Relaxed surfaces of TeGe2Se (R3m)

Miller indices refer to the conventional cell with roughly a = 4.0 Å, c = 20.4 Å. A slab's termination, or an adsorbate's site, needn't be the most stable one. Unless it was free, the lattice is the bulk crystal's, which may come from another functional.

A (10-14) slab (10 Ge, 5 Se and 5 Te atoms), relaxed in r2SCAN+rVV10 with the first 4 atoms held:
20
Lattice="4.0483 0 0 0 8.4621 0 0 0 26.2237" pbc="T T F"
Te 0 0.041 13.009
Se 0 4.324 12.975
Ge 2.024 1.95 13.146
Ge 2.024 6.026 13.249
Te 0 4.365 7.198
Se 0 0.216 7.41
Ge 2.024 6.212 7.395
Ge 2.024 1.859 7.531
Ge 0 3.991 10.026
Ge 0 8.385 9.991
Se 2.024 2.267 10.088
Te 2.024 6.45 10.166
Te 2.024 2.177 16.014
Ge 0 4.112 16.031
Se 2.024 6.465 16.091
Ge 0 8.196 16.083
Se 0 0.111 18.74
Ge 2.024 6.174 18.684
Ge 2.024 1.714 18.774
Te 0 4.319 18.859

A (11-20) slab (14 Ge, 7 Se and 7 Te atoms), relaxed in r2SCAN+rVV10:
28
Lattice="7.0119 0 0 2.3373 7.0538 0 0 0 26.4049" pbc="T T F"
Te 0.055 0.07 7.047
Ge 2.17 1.69 7.282
Se 4.772 3.628 7.273
Ge 6.812 4.936 7.315
Ge 3.443 5.098 8.894
Ge 5.859 1.635 8.985
Se 1.235 3.524 9.001
Te 3.55 0.009 9.063
Te 0.068 0.035 11.179
Ge 2.289 1.485 11.233
Se 4.792 3.609 11.249
Ge 6.923 4.833 11.299
Ge 5.861 1.625 13.202
Se 1.241 3.507 13.202
Ge 3.543 4.935 13.202
Te 5.935 6.981 13.202
Ge 6.923 4.833 15.105
Te 0.068 0.035 15.226
Ge 2.289 1.485 15.172
Se 4.792 3.609 15.155
Te 3.55 0.009 17.342
Ge 5.859 1.635 17.42
Se 1.235 3.524 17.404
Ge 3.443 5.098 17.511
Ge 2.17 1.69 19.123
Se 4.772 3.628 19.132
Ge 6.812 4.936 19.09
Te 0.055 0.07 19.357

A (10-17) slab (14 Ge, 7 Se and 7 Te atoms), relaxed in r2SCAN+rVV10 with the first 12 atoms held:
28
Lattice="4.0483 0 0 -2.0242 10.8017 0 0 0 29.4791" pbc="T T F"
Ge 2.024 4.743 11.709
Te 0 2.868 12.093
Ge 2.024 0.548 12.994
Se 2.024 9.637 13.191
Ge 0 7.398 13.998
Te 2.024 5.523 14.383
Ge 0 3.203 15.284
Se 2.024 1.491 15.481
Ge 2.024 10.053 16.288
Te 0 8.179 16.672
Ge 2.024 5.859 17.573
Se 0 4.146 17.77
Ge 0 10.125 7.299
Te 2.024 8.303 7.563
Ge 0 5.891 8.583
Se 2.024 4.296 8.882
Ge 0 2.085 9.459
Te 2.024 0.19 9.942
Ge 2.024 8.631 10.5
Se 0 6.957 10.934
Ge 2.024 1.865 18.602
Te 0 0.006 19.059
Ge 0 8.43 19.753
Se 2.024 6.802 20.032
Ge 0 4.519 20.45
Te 2.024 2.809 21.191
Ge 0 0.068 21.892
Se 0 9.295 22.179

A (1 0 -1 10) slab (14 Ge, 7 Se and 7 Te atoms), relaxed in r2SCAN+rVV10 with the first 12 atoms held:
28
Lattice="4.0483 0 0 0 13.6502 0 0 0 25.8237" pbc="T T F"
Ge 0 0.451 10.753
Ge 2.024 7.181 10.913
Se 0 5.525 11.394
Te 2.024 12.318 11.447
Ge 2.024 3.453 12.565
Ge 0 10.182 12.724
Se 2.024 8.527 13.206
Te 0 1.669 13.259
Ge 0 6.455 14.377
Ge 2.024 13.184 14.536
Se 0 11.528 15.017
Te 2.024 4.671 15.07
Ge 0 8.052 7.274
Ge 2.024 1.346 7.47
Te 2.024 6.3 7.793
Se 0 13.457 7.934
Ge 2.024 11.126 8.992
Ge 0 4.253 9.187
Te 0 9.338 9.742
Se 2.024 2.587 9.782
Ge 2.024 9.339 16.13
Ge 0 2.412 16.21
Se 2.024 0.844 16.753
Te 0 7.628 16.86
Ge 0 12.24 17.632
Ge 2.024 5.139 17.906
Se 0 3.641 18.458
Te 2.024 10.647 18.554
